Relaxed structures from a DFT study of a free-standing (0001) film of 6 cation layers cut from wurtzite (P63mc) AlN; 2×2 cell, with 3 × (F⁻ added on the positive face and H⁺ added on the negative face) per 33 Å² cell

They can include metastable forms, forms that only their symmetry keeps from distorting, and reference structures, such as a clean host or a free molecule. Many lattices were held, and may come from another functional. Learned potentials proposed many of the starting structures, and made any amorphous part.

A film (24 Al, 3 F, 3 H and 24 N atoms), relaxed in r2SCAN+rVV10:
54
Lattice="6.2034 0 0 3.1017 5.3723 0 0 0 29.8" pbc="T T F"
H 4.65 0.898 6.992
H 3.089 3.602 6.992
H 6.211 3.602 6.992
N 1.548 0.911 8.035
N 4.65 0.912 8.015
N 3.1 3.596 8.015
N 6.199 3.596 8.014
Al 3.041 1.772 8.582
Al 6.258 1.773 8.583
Al 7.751 4.492 8.614
Al 4.65 4.559 8.582
N 3.112 1.812 10.472
N 6.187 1.813 10.473
N 4.651 4.475 10.473
N 7.751 4.491 10.471
Al 1.547 0.909 11.059
Al 4.65 0.919 11.1
Al 3.108 3.59 11.098
Al 6.192 3.59 11.102
N 1.546 0.908 12.955
N 4.651 0.906 12.975
N 3.097 3.594 12.971
N 6.202 3.596 12.979
Al 3.095 1.801 13.58
Al 6.204 1.801 13.589
Al 4.645 4.494 13.582
Al 7.755 4.49 13.591
N 3.097 1.798 15.459
N 6.2 1.804 15.475
N 4.639 4.49 15.463
N 7.76 4.489 15.468
Al 1.553 0.905 16.085
Al 4.643 0.905 16.084
Al 3.098 3.58 16.095
Al 6.199 3.608 16.066
N 6.198 3.63 17.933
N 1.55 0.904 17.967
N 4.645 0.904 17.966
N 3.097 3.558 17.985
Al 6.199 1.838 18.5
Al 3.097 1.77 18.645
Al 4.635 4.482 18.586
Al 7.761 4.482 18.585
N 6.199 1.912 20.331
N 4.606 4.479 20.467
N 7.788 4.479 20.466
N 3.097 1.691 20.593
Al 1.39 0.878 21.044
Al 4.804 0.877 21.043
Al 6.197 3.649 21.033
Al 3.095 3.543 21.173
F 6.198 0.54 22.307
F 6.188 3.643 22.695
F 3.076 3.248 22.808

A film (24 Al, 3 F, 3 H and 24 N atoms), relaxed in r2SCAN+rVV10:
54
Lattice="6.2034 0 0 3.1017 5.3723 0 0 0 29.8" pbc="T T F"
H 4.653 0.875 7.013
H 3.092 3.579 7.013
H 6.215 3.579 7.013
N 4.654 0.888 8.035
N 3.104 3.572 8.035
N 6.204 3.572 8.036
N 1.552 0.886 8.057
Al 3.045 1.749 8.604
Al 6.263 1.748 8.603
Al 4.654 4.534 8.603
Al 7.755 4.469 8.635
N 3.116 1.791 10.495
N 6.191 1.791 10.493
N 4.653 4.453 10.494
N 7.755 4.469 10.492
Al 1.551 0.887 11.08
Al 4.654 0.897 11.122
Al 3.111 3.569 11.122
Al 6.196 3.569 11.121
N 1.551 0.888 12.976
N 4.654 0.886 12.998
N 3.1 3.576 12.998
N 6.206 3.576 12.996
Al 3.098 1.782 13.604
Al 6.207 1.783 13.606
Al 4.654 4.474 13.606
Al 7.754 4.47 13.615
N 3.101 1.784 15.483
N 6.205 1.787 15.488
N 4.655 4.471 15.488
N 7.752 4.47 15.493
Al 1.552 0.89 16.102
Al 4.652 0.891 16.1
Al 3.102 3.574 16.1
Al 6.203 3.575 16.112
N 1.551 0.89 17.977
N 4.653 0.891 17.976
N 3.102 3.576 17.976
N 6.203 3.577 18.005
Al 3.102 1.786 18.615
Al 6.204 1.769 18.595
Al 4.637 4.48 18.595
Al 7.769 4.481 18.594
N 3.102 1.786 20.468
N 6.205 1.781 20.485
N 4.647 4.474 20.484
N 7.758 4.476 20.484
Al 6.203 3.577 20.842
Al 1.567 0.899 21.149
Al 4.637 0.901 21.149
Al 3.101 3.558 21.149
F 1.563 0.885 22.787
F 4.661 0.899 22.787
F 3.095 3.577 22.787
